Relaxed structures from a DFT study of the aqueous cleavage of the Si-Si bond of SiH3-SiH3 (a cluster model of silicon) by F⁻ with NH4⁺; 3 further explicit waters, its parts already together

They can include metastable forms and fragments. Learned potentials proposed many of the starting structures.

The reactants' complex (1 F, 16 H, 1 N, 3 O and 2 Si atoms, singlet), relaxed in B3LYP-D4 in a continuum of water:
23
pbc="F F F"
Si 0.697 0.22 -2.049
Si -1.586 0 -2.547
F -0.95 0.664 1.987
N 1.655 0.526 1.992
O -1.787 2.485 0.321
O -1.064 -1.81 1.227
O 1.642 -2.187 1.105
H 0.903 1.115 -0.881
H 1.29 -1.108 -1.741
H 1.418 0.796 -3.216
H -2.181 1.319 -2.883
H -1.757 -0.904 -3.717
H -2.324 -0.582 -1.396
H 2.071 0.662 2.918
H 1.835 -0.448 1.662
H 2.074 1.193 1.336
H 0.596 0.663 2.028
H -1.455 1.785 0.947
H -1.019 2.712 -0.223
H -1.545 -1.852 0.387
H -1.086 -0.847 1.496
H 1.92 -2.267 0.18
H 0.652 -2.136 1.069

The products' complex (1 F, 16 H, 1 N, 3 O and 2 Si atoms, singlet), relaxed in B3LYP-D4 in a continuum of water:
23
pbc="F F F"
Si 1.021 0.356 -2.062
Si -2.447 1.712 -0.264
F 0.169 0.918 -3.514
N 0.556 -2.431 0.56
O 1.818 -0.275 -0.508
O 1.04 1.013 1.725
O -0.698 -0.903 2.602
H -0.274 -0.089 -1.479
H 1.849 -0.561 -2.898
H 1.525 1.737 -1.813
H -2.439 0.372 0.37
H -2.678 1.579 -1.722
H -3.539 2.525 0.33
H 0.614 1.837 1.443
H 1.176 -3.162 0.924
H -0.085 -2.848 -0.123
H 1.124 -1.658 0.101
H 0.01 -2.005 1.343
H 2.786 -0.297 -0.543
H -1.15 2.389 -0.02
H 1.353 0.582 0.881
H -1.597 -0.661 2.332
H -0.135 -0.131 2.333

An intermediate (1 F, 16 H, 1 N, 3 O and 2 Si atoms, singlet), relaxed in B3LYP-D4 in a continuum of water:
23
pbc="F F F"
Si -0.518 -1.002 -2.331
Si 0.916 0.833 -2.044
F 0.669 -2.099 -1.223
N -1.773 -0.221 1.55
O -0.517 2.295 1.53
O 0.666 -1.586 1.296
O 1.801 0.862 1.839
H -0.235 -2.011 -3.392
H -1.47 -0.146 -3.217
H -1.555 -1.306 -1.302
H 2.133 0.645 -1.203
H 0.162 1.98 -1.455
H 1.392 1.306 -3.379
H -1.435 0.772 1.526
H -2.364 -0.409 0.733
H -0.934 -0.847 1.522
H -2.314 -0.389 2.405
H -0.527 2.671 0.636
H 0.373 1.865 1.613
H 0.703 -1.837 0.326
H 0.916 -2.378 1.795
H 2.441 1.05 1.135
H 1.47 -0.048 1.64

An intermediate (1 F, 16 H, 1 N, 3 O and 2 Si atoms, singlet), relaxed in B3LYP-D4 in a continuum of water:
23
pbc="F F F"
Si 1.047 -1.561 -1.2
Si -1.012 1.595 -2.71
F 0.534 -2.554 -2.432
N -1.621 0.012 1.928
O 1.75 -0.115 0.668
O -0.094 1.846 0.436
O 0.637 -1.447 2.801
H 2.036 -2.414 -0.514
H -0.203 -1.32 -0.461
H 1.605 -0.418 -1.941
H 0.01 1.863 -3.813
H -2.212 2.23 -3.413
H -1.318 0.149 -3.099
H 0.025 2.775 0.691
H -2.232 -0.524 1.302
H -0.88 -0.617 2.32
H -2.183 0.41 2.687
H -1.15 0.776 1.387
H 2.672 0.18 0.613
H -0.398 1.861 -0.539
H 1.191 0.704 0.607
H 0.626 -2.395 2.599
H 1.17 -1.037 2.08

An intermediate (1 F, 16 H, 1 N, 3 O and 2 Si atoms, singlet), relaxed in B3LYP-D4 in a continuum of water:
23
pbc="F F F"
Si 0.291 -1.039 -1.949
Si -0.577 3.092 -1.525
F -0.636 -1.176 -3.358
N -1.149 -0.354 2.014
O 1.544 -0.877 -0.157
O 0.737 1.454 0.996
O 0.465 -2.697 1.637
H 0.899 -2.386 -1.976
H -0.817 -0.812 -1
H 1.114 0.114 -2.357
H 0.335 3.49 -2.686
H -1.417 4.369 -1.51
H -1.549 2.242 -2.342
H 0.345 2.042 0.258
H -1.963 -0.37 1.389
H -0.652 -1.267 1.958
H -1.466 -0.185 2.974
H -0.491 0.404 1.709
H 1.371 -0.008 0.288
H 1.284 2.041 1.541
H 1.267 -1.558 0.499
H 0.074 -3.481 1.219
H 0.992 -3.039 2.377
